Relaxed crystal structures

CdIn2SnAs4 (I-42m), relaxed in r2SCANh:
{"group": "I-42m", "cell": {"a": 6.113, "c": 12.069}, "sites": [["Cd", "2a", 0, 0, 0], ["In", "4d", 0, 0.5, 0.25], ["Sn", "2b", 0, 0, 0.5], ["As", "8i", 0.2473, 0.2473, 0.3755]]}

Ag2CdSiTe4 (I-42m), relaxed in r2SCANh:
{"group": "I-42m", "cell": {"a": 6.286, "c": 12.731}, "sites": [["Ag", "4d", 0, 0.5, 0.25], ["Cd", "2a", 0, 0, 0], ["Si", "2b", 0, 0, 0.5], ["Te", "8i", 0.2268, 0.2268, 0.3797]]}

Cu2CdSiS4 (I-42m), relaxed in r2SCANh:
{"group": "I-42m", "cell": {"a": 5.457, "c": 10.259}, "sites": [["Cu", "4d", 0, 0.5, 0.25], ["Cd", "2a", 0, 0, 0], ["Si", "2b", 0, 0, 0.5], ["S", "8i", 0.2183, 0.2183, 0.3715]]}

Cu2CdSiSe4 (I-42m), relaxed in r2SCANh:
{"group": "I-42m", "cell": {"a": 5.728, "c": 10.898}, "sites": [["Cu", "4d", 0, 0.5, 0.25], ["Cd", "2a", 0, 0, 0], ["Si", "2b", 0, 0, 0.5], ["Se", "8i", 0.2224, 0.2224, 0.3697]]}
